Relaxed surfaces of Pd16B3 (C2/c)

Miller indices refer to the conventional cell with roughly a = 16.2 Å, b = 8.1 Å, c = 9.0 Å, beta = 116.7°. A slab's termination, or an adsorbate's site, needn't be the most stable one. Unless it was free, the lattice is the bulk crystal's, which may come from another functional.

A (001) slab (12 B and 64 Pd atoms), relaxed in RPBE with the first 38 atoms held:
76
Lattice="8.2469 0 0 4.1234 8.2416 0 0 0 28.6774" pbc="T T F"
Pd 3.089 1.009 5.941
Pd 5.19 3.081 5.94
Pd 9.277 3.108 5.912
Pd 3.074 5.127 5.927
Pd 7.183 5.187 5.938
Pd 5.11 7.244 5.913
Pd 9.301 7.253 5.941
Pd 7.213 1.058 6.044
B 3.153 3.027 5.964
B 9.21 5.22 5.967
Pd 5.147 1.029 7.947
Pd 7.218 3.117 7.942
Pd 1.031 1.077 7.972
Pd 3.104 3.091 8.035
Pd 5.158 5.136 7.958
Pd 9.269 5.167 8.035
B 5.15 7.229 7.963
Pd 7.238 7.227 7.966
Pd 11.307 7.217 7.975
Pd 3.031 1.037 10.032
B 5.09 0.98 10.025
Pd 7.23 1.028 10.025
Pd 5.14 3.114 10.029
Pd 9.339 3.104 10.022
B 7.28 3.161 10.029
Pd 3.094 5.16 9.981
Pd 7.219 5.218 10.03
Pd 9.274 7.165 10.025
Pd 5.152 7.223 10.073
Pd 1.023 1.045 12.039
Pd 7.221 7.209 12.04
Pd 5.146 1.033 12.106
Pd 3.087 3.075 12.074
Pd 7.221 3.11 12.105
B 3.094 5.16 12.072
Pd 5.181 5.16 12.072
Pd 9.255 5.16 12.072
Pd 11.334 7.245 12.071
Pd 7.155 1.04 14.113
B 0.967 1.098 14.121
Pd 3.106 1.051 14.127
Pd 5.153 3.099 14.063
Pd 9.273 3.156 14.123
Pd 7.224 5.103 14.123
Pd 5.138 7.206 14.119
B 7.281 7.16 14.116
Pd 9.341 7.213 14.129
Pd 3.088 5.166 14.169
B 5.153 3.095 16.15
Pd 9.278 5.154 16.149
Pd 1.012 1.041 16.195
Pd 5.167 1.007 16.158
Pd 3.06 3.104 16.155
Pd 7.242 3.095 16.158
Pd 5.152 5.182 16.154
Pd 7.227 7.2 16.195
Pd 11.343 7.224 16.155
Pd 3.091 1.035 18.12
Pd 7.216 1.089 18.235
Pd 9.268 3.035 18.217
Pd 5.15 3.084 18.235
Pd 3.11 5.132 18.228
Pd 7.151 5.148 18.21
B 9.214 5.096 18.242
Pd 5.215 7.22 18.213
Pd 9.261 7.232 18.247
B 11.402 7.272 18.254
B 3.09 1.033 20.198
Pd 5.153 1.039 20.248
Pd 1.027 1.057 20.242
Pd 3.109 3.092 20.238
Pd 7.182 3.096 20.171
Pd 5.177 5.126 20.169
Pd 7.187 7.215 20.243
Pd 9.242 5.114 20.282
Pd 11.383 7.191 20.29

A (001) slab with O added as an adsorbate (12 B, 1 O and 64 Pd atoms), relaxed in RPBE with the first 38 atoms held:
77
Lattice="8.2469 0 0 4.1234 8.2416 0 0 0 28.6774" pbc="T T F"
Pd 5.156 1.035 5.932
Pd 1.028 1.06 5.933
Pd 3.111 3.095 5.938
Pd 9.246 5.118 5.907
Pd 7.189 7.216 5.936
Pd 11.381 7.193 5.903
B 3.091 1.035 5.972
Pd 7.184 3.097 6.007
Pd 5.176 5.133 6.013
Pd 7.219 1.088 7.948
Pd 5.153 3.085 7.932
Pd 9.263 7.231 7.943
B 11.402 7.272 7.944
Pd 3.092 1.036 8.049
Pd 9.269 3.036 7.959
Pd 3.11 5.133 7.961
B 9.216 5.096 7.95
Pd 7.154 5.151 7.968
Pd 5.215 7.224 7.968
Pd 1.025 1.047 9.981
Pd 5.159 1.011 10.013
Pd 3.066 3.096 10.014
B 5.153 3.096 10.014
Pd 7.238 3.096 10.014
Pd 9.272 5.145 10.047
Pd 5.159 5.181 10.015
Pd 7.224 7.21 9.981
Pd 11.347 7.223 10.047
Pd 3.094 5.159 12.013
Pd 7.155 1.04 12.065
B 0.967 1.097 12.057
Pd 3.107 1.05 12.057
Pd 5.152 3.096 12.106
Pd 9.274 3.155 12.057
Pd 7.219 5.101 12.062
Pd 5.14 7.205 12.062
B 7.28 7.158 12.062
Pd 9.339 7.215 12.054
Pd 1.024 1.043 14.142
Pd 5.147 1.034 14.07
Pd 3.089 3.073 14.102
Pd 7.22 3.106 14.069
B 3.094 5.158 14.107
Pd 5.182 5.16 14.105
Pd 9.254 5.16 14.108
Pd 7.217 7.217 14.14
Pd 11.338 7.243 14.109
B 5.091 0.987 16.148
B 7.276 3.16 16.147
Pd 7.214 5.213 16.137
Pd 5.152 7.221 16.115
Pd 9.269 7.175 16.14
Pd 3.029 1.044 16.155
Pd 7.234 1.033 16.154
Pd 5.135 3.12 16.153
Pd 9.339 3.103 16.156
Pd 3.104 5.163 16.198
Pd 9.28 5.161 18.109
Pd 1.033 1.09 18.194
Pd 5.147 1.052 18.219
Pd 3.109 3.114 18.18
Pd 7.216 3.118 18.242
Pd 5.154 5.132 18.223
B 5.148 7.232 18.216
Pd 7.241 7.211 18.193
Pd 11.304 7.223 18.199
Pd 7.225 1.048 20.117
Pd 3.069 1.086 20.121
Pd 5.254 3.076 20.195
Pd 3.056 5.165 20.209
Pd 7.218 5.176 20.219
B 9.247 5.235 20.172
Pd 9.264 7.28 20.215
Pd 9.312 3.114 20.251
Pd 5.149 7.263 20.256
B 3.042 2.96 21.09
O 3.816 3.309 22.058

A (001) slab with O added as an adsorbate (12 B, 1 O and 64 Pd atoms), relaxed in RPBE with the first 38 atoms held:
77
Lattice="8.2469 0 0 4.1234 8.2416 0 0 0 28.6774" pbc="T T F"
Pd 5.156 1.035 5.932
Pd 1.028 1.06 5.933
Pd 3.111 3.095 5.938
Pd 9.246 5.118 5.907
Pd 7.189 7.216 5.936
Pd 11.381 7.193 5.903
B 3.091 1.035 5.972
Pd 7.184 3.097 6.007
Pd 5.176 5.133 6.013
Pd 7.219 1.088 7.948
Pd 5.153 3.085 7.932
Pd 9.263 7.231 7.943
B 11.402 7.272 7.944
Pd 3.092 1.036 8.049
Pd 9.269 3.036 7.959
Pd 3.11 5.133 7.961
B 9.216 5.096 7.95
Pd 7.154 5.151 7.968
Pd 5.215 7.224 7.968
Pd 1.025 1.047 9.981
Pd 5.159 1.011 10.013
Pd 3.066 3.096 10.014
B 5.153 3.096 10.014
Pd 7.238 3.096 10.014
Pd 9.272 5.145 10.047
Pd 5.159 5.181 10.015
Pd 7.224 7.21 9.981
Pd 11.347 7.223 10.047
Pd 3.094 5.159 12.013
Pd 7.155 1.04 12.065
B 0.967 1.097 12.057
Pd 3.107 1.05 12.057
Pd 5.152 3.096 12.106
Pd 9.274 3.155 12.057
Pd 7.219 5.101 12.062
Pd 5.14 7.205 12.062
B 7.28 7.158 12.062
Pd 9.339 7.215 12.054
Pd 5.143 1.026 14.071
Pd 1.019 1.052 14.141
Pd 3.085 3.078 14.102
Pd 7.216 3.108 14.066
B 3.088 5.163 14.105
Pd 5.178 5.161 14.112
Pd 9.247 5.168 14.103
Pd 7.211 7.212 14.144
Pd 11.336 7.249 14.112
Pd 3.021 1.041 16.144
Pd 5.132 3.112 16.139
Pd 9.326 3.128 16.142
B 7.269 3.165 16.136
Pd 5.147 7.223 16.117
B 5.083 0.975 16.154
Pd 7.223 1.032 16.158
Pd 3.077 5.18 16.195
Pd 7.214 5.221 16.163
Pd 9.263 7.166 16.164
Pd 3.076 3.12 18.115
Pd 1.024 1.086 18.2
Pd 5.139 1.052 18.237
Pd 7.232 3.126 18.222
Pd 5.129 5.142 18.2
Pd 9.274 5.203 18.195
B 5.142 7.234 18.22
Pd 7.237 7.245 18.198
Pd 11.293 7.229 18.211
Pd 7.228 1.074 20.123
Pd 7.209 5.168 20.127
Pd 3.056 1.082 20.21
B 3.14 3.105 20.187
Pd 5.19 3.106 20.217
Pd 3.086 5.147 20.231
Pd 9.259 7.36 20.184
Pd 9.256 3.167 20.262
Pd 5.141 7.232 20.259
B 9.068 5.136 21.09
O 9.48 5.912 22.032

A (001) slab with O added as an adsorbate (12 B, 1 O and 64 Pd atoms), relaxed in RPBE with the first 38 atoms held:
77
Lattice="8.2469 0 0 4.1234 8.2416 0 0 0 28.6774" pbc="T T F"
Pd 3.089 1.009 5.941
Pd 5.19 3.081 5.94
Pd 9.277 3.108 5.912
Pd 3.074 5.127 5.927
Pd 7.183 5.187 5.938
Pd 5.11 7.244 5.913
Pd 9.301 7.253 5.941
Pd 7.213 1.058 6.044
B 3.153 3.027 5.964
B 9.21 5.22 5.967
Pd 5.147 1.029 7.947
Pd 7.218 3.117 7.942
Pd 1.031 1.077 7.972
Pd 3.104 3.091 8.035
Pd 5.158 5.136 7.958
Pd 9.269 5.167 8.035
B 5.15 7.229 7.963
Pd 7.238 7.227 7.966
Pd 11.307 7.217 7.975
Pd 3.031 1.037 10.032
B 5.09 0.98 10.025
Pd 7.23 1.028 10.025
Pd 5.14 3.114 10.029
Pd 9.339 3.104 10.022
B 7.28 3.161 10.029
Pd 3.094 5.16 9.981
Pd 7.219 5.218 10.03
Pd 9.274 7.165 10.025
Pd 5.152 7.223 10.073
Pd 1.023 1.045 12.039
Pd 7.221 7.209 12.04
Pd 5.146 1.033 12.106
Pd 3.087 3.075 12.074
Pd 7.221 3.11 12.105
B 3.094 5.16 12.072
Pd 5.181 5.16 12.072
Pd 9.255 5.16 12.072
Pd 11.334 7.245 12.071
Pd 7.153 1.044 14.118
B 0.963 1.101 14.128
Pd 3.107 1.052 14.117
Pd 5.149 3.099 14.057
Pd 9.277 3.156 14.121
Pd 7.222 5.11 14.116
Pd 5.138 7.212 14.117
B 7.279 7.165 14.123
Pd 9.339 7.218 14.124
Pd 3.09 5.161 14.169
B 5.155 3.099 16.135
Pd 7.246 3.096 16.142
Pd 5.152 5.185 16.136
Pd 9.276 5.161 16.132
Pd 11.341 7.244 16.133
Pd 1.056 1.044 16.207
Pd 5.135 1.01 16.17
Pd 3.063 3.083 16.164
Pd 7.23 7.224 16.207
Pd 7.206 1.112 18.193
Pd 9.286 3.042 18.191
Pd 5.14 3.086 18.216
Pd 7.147 5.147 18.177
B 9.212 5.111 18.22
Pd 3.109 5.157 18.18
Pd 5.214 7.222 18.184
B 11.397 7.295 18.227
Pd 3.113 1.014 18.264
Pd 9.259 7.243 18.251
Pd 7.211 3.127 20.129
Pd 5.151 5.101 20.132
Pd 1.015 1.068 20.171
Pd 5.308 1.083 20.212
Pd 3.097 3.111 20.172
Pd 7.154 7.059 20.203
Pd 9.269 5.106 20.258
Pd 11.414 7.202 20.26
B 2.995 1.113 20.804
O 3.673 0.499 21.743

A (001) slab with O added as an adsorbate (12 B, 1 O and 64 Pd atoms), relaxed in RPBE with the first 38 atoms held:
77
Lattice="8.2469 0 0 4.1234 8.2416 0 0 0 28.6774" pbc="T T F"
Pd 5.156 1.035 5.932
Pd 1.028 1.06 5.933
Pd 3.111 3.095 5.938
Pd 9.246 5.118 5.907
Pd 7.189 7.216 5.936
Pd 11.381 7.193 5.903
B 3.091 1.035 5.972
Pd 7.184 3.097 6.007
Pd 5.176 5.133 6.013
Pd 7.219 1.088 7.948
Pd 5.153 3.085 7.932
Pd 9.263 7.231 7.943
B 11.402 7.272 7.944
Pd 3.092 1.036 8.049
Pd 9.269 3.036 7.959
Pd 3.11 5.133 7.961
B 9.216 5.096 7.95
Pd 7.154 5.151 7.968
Pd 5.215 7.224 7.968
Pd 1.025 1.047 9.981
Pd 5.159 1.011 10.013
Pd 3.066 3.096 10.014
B 5.153 3.096 10.014
Pd 7.238 3.096 10.014
Pd 9.272 5.145 10.047
Pd 5.159 5.181 10.015
Pd 7.224 7.21 9.981
Pd 11.347 7.223 10.047
Pd 3.094 5.159 12.013
Pd 7.155 1.04 12.065
B 0.967 1.097 12.057
Pd 3.107 1.05 12.057
Pd 5.152 3.096 12.106
Pd 9.274 3.155 12.057
Pd 7.219 5.101 12.062
Pd 5.14 7.205 12.062
B 7.28 7.158 12.062
Pd 9.339 7.215 12.054
Pd 1.01 1.046 14.141
Pd 5.139 1.037 14.069
Pd 3.081 3.077 14.1
Pd 7.21 3.111 14.073
B 3.083 5.163 14.104
Pd 5.171 5.165 14.106
Pd 9.242 5.166 14.11
Pd 7.204 7.221 14.141
Pd 11.328 7.249 14.112
B 5.067 0.995 16.144
Pd 9.322 3.11 16.137
Pd 7.187 5.226 16.143
Pd 5.132 7.234 16.122
Pd 9.248 7.18 16.145
Pd 3.004 1.046 16.153
Pd 7.208 1.039 16.16
Pd 5.114 3.127 16.157
B 7.257 3.17 16.153
Pd 3.084 5.176 16.192
Pd 9.258 5.167 18.105
Pd 5.103 1.045 18.217
Pd 1.001 1.109 18.205
Pd 3.059 3.12 18.152
Pd 7.197 3.137 18.232
Pd 5.112 5.156 18.22
Pd 7.21 7.227 18.216
Pd 11.276 7.231 18.218
B 5.12 7.255 18.226
Pd 7.156 1.088 20.126
Pd 5.079 3.099 20.135
Pd 3.067 1.136 20.152
Pd 9.267 3.117 20.237
Pd 3.044 5.12 20.235
Pd 7.169 5.171 20.218
B 9.216 5.192 20.164
Pd 9.244 7.243 20.217
Pd 5.114 7.292 20.265
B 3.214 2.974 21.277
O 3.058 3.174 22.513

A (001) slab with O2H added as an adsorbate (12 B, 1 H, 2 O and 64 Pd atoms), relaxed in RPBE with the first 38 atoms held:
79
Lattice="8.2469 0 0 4.1234 8.2416 0 0 0 28.6774" pbc="T T F"
Pd 5.156 1.035 5.932
Pd 1.028 1.06 5.933
Pd 3.111 3.095 5.938
Pd 9.246 5.118 5.907
Pd 7.189 7.216 5.936
Pd 11.381 7.193 5.903
B 3.091 1.035 5.972
Pd 7.184 3.097 6.007
Pd 5.176 5.133 6.013
Pd 7.219 1.088 7.948
Pd 5.153 3.085 7.932
Pd 9.263 7.231 7.943
B 11.402 7.272 7.944
Pd 3.092 1.036 8.049
Pd 9.269 3.036 7.959
Pd 3.11 5.133 7.961
B 9.216 5.096 7.95
Pd 7.154 5.151 7.968
Pd 5.215 7.224 7.968
Pd 1.025 1.047 9.981
Pd 5.159 1.011 10.013
Pd 3.066 3.096 10.014
B 5.153 3.096 10.014
Pd 7.238 3.096 10.014
Pd 9.272 5.145 10.047
Pd 5.159 5.181 10.015
Pd 7.224 7.21 9.981
Pd 11.347 7.223 10.047
Pd 3.094 5.159 12.013
Pd 7.155 1.04 12.065
B 0.967 1.097 12.057
Pd 3.107 1.05 12.057
Pd 5.152 3.096 12.106
Pd 9.274 3.155 12.057
Pd 7.219 5.101 12.062
Pd 5.14 7.205 12.062
B 7.28 7.158 12.062
Pd 9.339 7.215 12.054
Pd 1.019 1.035 14.14
Pd 5.144 1.026 14.068
Pd 3.087 3.068 14.102
Pd 7.217 3.102 14.069
B 3.09 5.153 14.106
Pd 5.178 5.155 14.107
Pd 9.251 5.155 14.109
Pd 7.212 7.209 14.143
Pd 11.336 7.238 14.113
B 5.084 0.97 16.145
Pd 9.335 3.093 16.14
B 7.271 3.151 16.145
Pd 7.202 5.207 16.141
Pd 5.146 7.214 16.123
Pd 9.264 7.157 16.147
Pd 3.021 1.026 16.154
Pd 7.224 1.02 16.155
Pd 5.127 3.102 16.154
Pd 3.099 5.153 16.199
Pd 9.273 5.149 18.118
Pd 5.127 1.009 18.222
Pd 1.023 1.077 18.205
Pd 3.081 3.086 18.152
Pd 7.212 3.111 18.224
Pd 5.14 5.13 18.218
B 5.145 7.227 18.226
Pd 7.233 7.204 18.222
Pd 11.298 7.212 18.218
Pd 7.187 1.08 20.129
Pd 5.096 3.074 20.136
Pd 3.08 1.132 20.181
Pd 9.305 3.089 20.224
Pd 3.076 5.047 20.232
Pd 7.184 5.136 20.228
B 9.22 5.177 20.181
Pd 9.286 7.216 20.227
Pd 5.123 7.25 20.266
B 3.168 3.012 21.14
O 3.165 3.187 22.521
O 3.112 1.844 23.246
H 3.901 1.969 23.81

A (001) slab with O2H added as an adsorbate (12 B, 1 H, 2 O and 64 Pd atoms), relaxed in RPBE with the first 38 atoms held:
79
Lattice="8.2469 0 0 4.1234 8.2416 0 0 0 28.6774" pbc="T T F"
Pd 3.089 1.009 5.941
Pd 5.19 3.081 5.94
Pd 9.277 3.108 5.912
Pd 3.074 5.127 5.927
Pd 7.183 5.187 5.938
Pd 5.11 7.244 5.913
Pd 9.301 7.253 5.941
Pd 7.213 1.058 6.044
B 3.153 3.027 5.964
B 9.21 5.22 5.967
Pd 5.147 1.029 7.947
Pd 7.218 3.117 7.942
Pd 1.031 1.077 7.972
Pd 3.104 3.091 8.035
Pd 5.158 5.136 7.958
Pd 9.269 5.167 8.035
B 5.15 7.229 7.963
Pd 7.238 7.227 7.966
Pd 11.307 7.217 7.975
Pd 3.031 1.037 10.032
B 5.09 0.98 10.025
Pd 7.23 1.028 10.025
Pd 5.14 3.114 10.029
Pd 9.339 3.104 10.022
B 7.28 3.161 10.029
Pd 3.094 5.16 9.981
Pd 7.219 5.218 10.03
Pd 9.274 7.165 10.025
Pd 5.152 7.223 10.073
Pd 1.023 1.045 12.039
Pd 7.221 7.209 12.04
Pd 5.146 1.033 12.106
Pd 3.087 3.075 12.074
Pd 7.221 3.11 12.105
B 3.094 5.16 12.072
Pd 5.181 5.16 12.072
Pd 9.255 5.16 12.072
Pd 11.334 7.245 12.071
Pd 7.163 1.043 14.113
B 0.974 1.1 14.122
Pd 3.115 1.053 14.122
Pd 5.157 3.102 14.059
Pd 9.284 3.158 14.12
Pd 7.23 5.107 14.122
Pd 5.147 7.208 14.117
B 7.29 7.163 14.118
Pd 9.349 7.215 14.127
Pd 3.1 5.164 14.17
B 5.172 3.102 16.143
Pd 9.294 5.158 16.145
Pd 11.358 7.232 16.14
Pd 1.044 1.045 16.196
Pd 5.165 1.014 16.158
Pd 3.077 3.098 16.163
Pd 7.259 3.098 16.151
Pd 5.166 5.188 16.155
Pd 7.241 7.212 16.199
Pd 3.11 1.037 18.142
Pd 7.232 1.098 18.203
Pd 9.296 3.045 18.204
Pd 5.158 3.088 18.226
Pd 3.133 5.146 18.231
Pd 7.171 5.145 18.212
B 9.235 5.108 18.236
Pd 5.24 7.227 18.204
Pd 9.278 7.243 18.232
B 11.424 7.28 18.235
Pd 5.104 1.05 20.177
Pd 1.114 1.062 20.164
Pd 3.121 3.012 20.194
Pd 7.203 3.062 20.15
Pd 5.199 5.134 20.154
Pd 7.219 7.319 20.203
Pd 9.26 5.125 20.27
Pd 11.403 7.266 20.269
B 3.102 1.029 21.097
O 3.101 1.241 22.478
O 7.12 8.171 23.261
H 3.59 0.18 23.995

A (001) slab with O2H added as an adsorbate (12 B, 1 H, 2 O and 64 Pd atoms), relaxed in RPBE with the first 38 atoms held:
79
Lattice="8.2469 0 0 4.1234 8.2416 0 0 0 28.6774" pbc="T T F"
Pd 3.089 1.009 5.941
Pd 5.19 3.081 5.94
Pd 9.277 3.108 5.912
Pd 3.074 5.127 5.927
Pd 7.183 5.187 5.938
Pd 5.11 7.244 5.913
Pd 9.301 7.253 5.941
Pd 7.213 1.058 6.044
B 3.153 3.027 5.964
B 9.21 5.22 5.967
Pd 5.147 1.029 7.947
Pd 7.218 3.117 7.942
Pd 1.031 1.077 7.972
Pd 3.104 3.091 8.035
Pd 5.158 5.136 7.958
Pd 9.269 5.167 8.035
B 5.15 7.229 7.963
Pd 7.238 7.227 7.966
Pd 11.307 7.217 7.975
Pd 3.031 1.037 10.032
B 5.09 0.98 10.025
Pd 7.23 1.028 10.025
Pd 5.14 3.114 10.029
Pd 9.339 3.104 10.022
B 7.28 3.161 10.029
Pd 3.094 5.16 9.981
Pd 7.219 5.218 10.03
Pd 9.274 7.165 10.025
Pd 5.152 7.223 10.073
Pd 1.023 1.045 12.039
Pd 7.221 7.209 12.04
Pd 5.146 1.033 12.106
Pd 3.087 3.075 12.074
Pd 7.221 3.11 12.105
B 3.094 5.16 12.072
Pd 5.181 5.16 12.072
Pd 9.255 5.16 12.072
Pd 11.334 7.245 12.071
Pd 3.113 1.049 14.121
Pd 7.161 1.04 14.116
B 0.973 1.099 14.123
Pd 5.156 3.097 14.054
Pd 9.28 3.157 14.12
Pd 7.228 5.104 14.123
Pd 5.144 7.206 14.119
B 7.287 7.159 14.117
Pd 9.346 7.21 14.127
Pd 3.099 5.162 14.168
B 5.165 3.091 16.13
Pd 9.293 5.151 16.149
Pd 11.357 7.225 16.141
Pd 1.049 1.039 16.2
Pd 5.159 1.003 16.16
Pd 3.073 3.093 16.154
Pd 7.256 3.092 16.155
Pd 5.163 5.179 16.156
Pd 7.242 7.202 16.198
Pd 3.105 1.013 18.161
Pd 7.238 1.086 18.197
Pd 9.313 3.039 18.206
Pd 5.153 3.071 18.211
Pd 3.128 5.135 18.222
Pd 7.177 5.135 18.208
B 9.233 5.107 18.249
Pd 5.25 7.222 18.193
Pd 9.277 7.234 18.233
B 11.425 7.27 18.237
Pd 7.198 3.04 20.127
Pd 5.176 5.111 20.133
Pd 1.122 1.065 20.173
Pd 5.142 1.061 20.16
Pd 3.14 3.055 20.162
Pd 7.212 7.32 20.23
Pd 9.327 5.075 20.309
Pd 11.446 7.261 20.265
B 3.036 1.027 21.227
O 8.058 6.087 21.742
H 8.546 6.694 22.328
O 3.361 1.317 22.419

A (001) slab (12 B and 64 Pd atoms), relaxed in RPBE with the first 38 atoms held:
76
Lattice="8.2469 0 0 4.1234 8.2416 0 0 0 28.6774" pbc="T T F"
Pd 5.156 1.035 5.932
Pd 1.028 1.06 5.933
Pd 3.111 3.095 5.938
Pd 9.246 5.118 5.907
Pd 7.189 7.216 5.936
Pd 11.381 7.193 5.903
B 3.091 1.035 5.972
Pd 7.184 3.097 6.007
Pd 5.176 5.133 6.013
Pd 7.219 1.088 7.948
Pd 5.153 3.085 7.932
Pd 9.263 7.231 7.943
B 11.402 7.272 7.944
Pd 3.092 1.036 8.049
Pd 9.269 3.036 7.959
Pd 3.11 5.133 7.961
B 9.216 5.096 7.95
Pd 7.154 5.151 7.968
Pd 5.215 7.224 7.968
Pd 1.025 1.047 9.981
Pd 5.159 1.011 10.013
Pd 3.066 3.096 10.014
B 5.153 3.096 10.014
Pd 7.238 3.096 10.014
Pd 9.272 5.145 10.047
Pd 5.159 5.181 10.015
Pd 7.224 7.21 9.981
Pd 11.347 7.223 10.047
Pd 3.094 5.159 12.013
Pd 7.155 1.04 12.065
B 0.967 1.097 12.057
Pd 3.107 1.05 12.057
Pd 5.152 3.096 12.106
Pd 9.274 3.155 12.057
Pd 7.219 5.101 12.062
Pd 5.14 7.205 12.062
B 7.28 7.158 12.062
Pd 9.339 7.215 12.054
Pd 1.012 1.03 14.141
Pd 5.138 1.021 14.072
Pd 3.078 3.064 14.106
Pd 7.212 3.099 14.072
B 3.083 5.15 14.106
Pd 5.17 5.151 14.108
Pd 9.244 5.151 14.11
Pd 7.205 7.2 14.142
Pd 11.328 7.235 14.113
Pd 3.011 1.009 16.148
Pd 5.124 3.095 16.146
B 7.261 3.144 16.15
Pd 9.317 3.085 16.144
Pd 7.194 5.201 16.147
Pd 5.135 7.204 16.126
B 5.073 0.963 16.152
Pd 7.212 1.011 16.16
Pd 3.084 5.149 16.199
Pd 9.251 7.149 16.151
Pd 3.077 3.065 18.137
Pd 9.245 5.144 18.141
Pd 5.118 1.003 18.232
Pd 1.006 1.053 18.21
Pd 7.193 3.098 18.238
Pd 5.132 5.11 18.23
B 5.124 7.204 18.231
Pd 7.212 7.2 18.22
Pd 11.28 7.193 18.21
Pd 7.183 1.036 20.133
Pd 3.059 0.978 20.241
B 3.121 2.995 20.204
Pd 5.158 3.052 20.232
Pd 3.042 5.095 20.248
Pd 7.154 5.162 20.245
B 9.179 5.192 20.209
Pd 9.274 7.225 20.241
Pd 9.247 3.08 20.262
Pd 5.075 7.218 20.277

A (310) slab with O added as an adsorbate (18 B, 1 O and 96 Pd atoms), relaxed in RPBE with the first 58 atoms held:
115
Lattice="9.164 0 0 -3.7123 14.3933 0 0 0 26.9701" pbc="T T F"
Pd 4.918 3.836 6.016
Pd 5.86 8.736 6.235
Pd 3.069 1.714 6.288
Pd 3.979 6.662 6.507
Pd -2.459 13.882 6.529
Pd 4.933 11.611 6.699
Pd 2.139 4.395 6.757
Pd 0.361 2.15 6.964
Pd 3.067 9.35 6.985
Pd 1.279 7.077 7.156
Pd 3.968 14.371 7.224
B -0.614 14.323 7.283
Pd -0.579 4.876 7.45
B 4.029 4.864 7.525
Pd 2.141 12.079 7.47
Pd 6.739 2.605 7.74
B 4.962 9.747 7.726
Pd 0.33 9.878 7.661
Pd 4.977 0.362 7.978
Pd -1.488 7.554 7.963
Pd -0.575 12.51 8.246
Pd 5.919 5.359 8.297
B 3.97 12.613 8.277
B -0.564 3.111 8.543
Pd -2.348 10.301 8.523
Pd 4.038 3.055 8.611
B 0.384 8.098 8.677
Pd 2.172 0.878 8.896
Pd 4.951 8.001 8.87
Pd 3.091 5.829 9.128
Pd -3.31 13.009 9.1
Pd 1.3 3.579 9.378
Pd 4.01 10.756 9.368
Pd 8.602 1.307 9.624
Pd 2.199 8.537 9.599
Pd 0.345 6.267 9.835
Pd 3.054 13.492 9.908
Pd 1.248 11.223 10.073
Pd 7.664 4.04 10.157
Pd 5.878 1.747 10.349
Pd -0.581 9.004 10.365
Pd 6.724 6.743 10.648
Pd 0.322 13.95 10.617
Pd 4.936 4.516 10.908
Pd -1.55 11.686 10.878
Pd 3.073 2.244 11.182
Pd 5.85 9.467 11.179
Pd 4.003 7.291 11.434
Pd -2.415 14.384 11.417
B -0.598 7.195 11.5
Pd 2.137 4.984 11.701
B 0.322 12.167 11.685
Pd 4.908 12.198 11.716
B 4.961 2.646 11.955
Pd 0.349 2.777 11.951
Pd 3.033 9.931 11.959
Pd 7.656 0.477 12.224
Pd 1.274 7.7 12.246
Pd -0.577 5.395 12.509
B 3.975 5.527 12.516
Pd 2.189 12.634 12.518
Pd 6.795 3.188 12.767
Pd 0.324 10.372 12.755
B 4.899 10.408 12.784
Pd 4.932 0.885 13.04
B 0.367 0.98 12.972
Pd -1.525 8.186 13.052
Pd 5.864 5.931 13.284
Pd -0.616 13.096 13.301
Pd 3.995 3.656 13.561
Pd -2.384 10.883 13.577
Pd 2.21 1.427 13.827
Pd 4.898 8.605 13.824
Pd 3.039 6.421 14.108
Pd -3.354 13.556 14.102
Pd 1.262 4.128 14.316
Pd 3.975 11.323 14.409
Pd 8.589 1.896 14.639
Pd 2.177 9.071 14.566
Pd 0.314 6.865 14.831
Pd 3.027 14.023 14.873
Pd 7.629 4.595 15.079
Pd 1.247 11.793 15.129
Pd 5.844 2.343 15.345
Pd -0.602 9.551 15.356
Pd 3.986 0.158 15.606
Pd 6.732 7.316 15.551
B 8.557 0.055 15.804
Pd 4.905 5.129 15.84
B 0.321 5.07 15.93
Pd -1.582 12.241 15.94
Pd 5.825 9.979 16.143
Pd 3.019 2.817 16.179
B 1.314 9.96 16.228
Pd 4.017 7.78 16.409
Pd 1.262 0.613 16.508
Pd 2.193 5.57 16.71
Pd 4.898 12.652 16.778
B 0.266 12.797 16.755
B 4.905 3.322 16.944
Pd 0.341 3.306 17.013
Pd 3.127 10.403 17.118
Pd 1.232 8.176 17.221
Pd 7.653 1.1 17.302
Pd -0.658 6.059 17.463
Pd 2.16 13.199 17.489
Pd 6.784 3.811 17.712
Pd -1.596 8.696 17.838
Pd 0.267 10.925 17.771
Pd 4.956 1.519 17.955
B 5.349 8.786 18.009
Pd 5.82 6.599 18.095
Pd -0.629 13.824 18.236
Pd 4.051 4.409 18.436
O 4.636 9.491 18.82
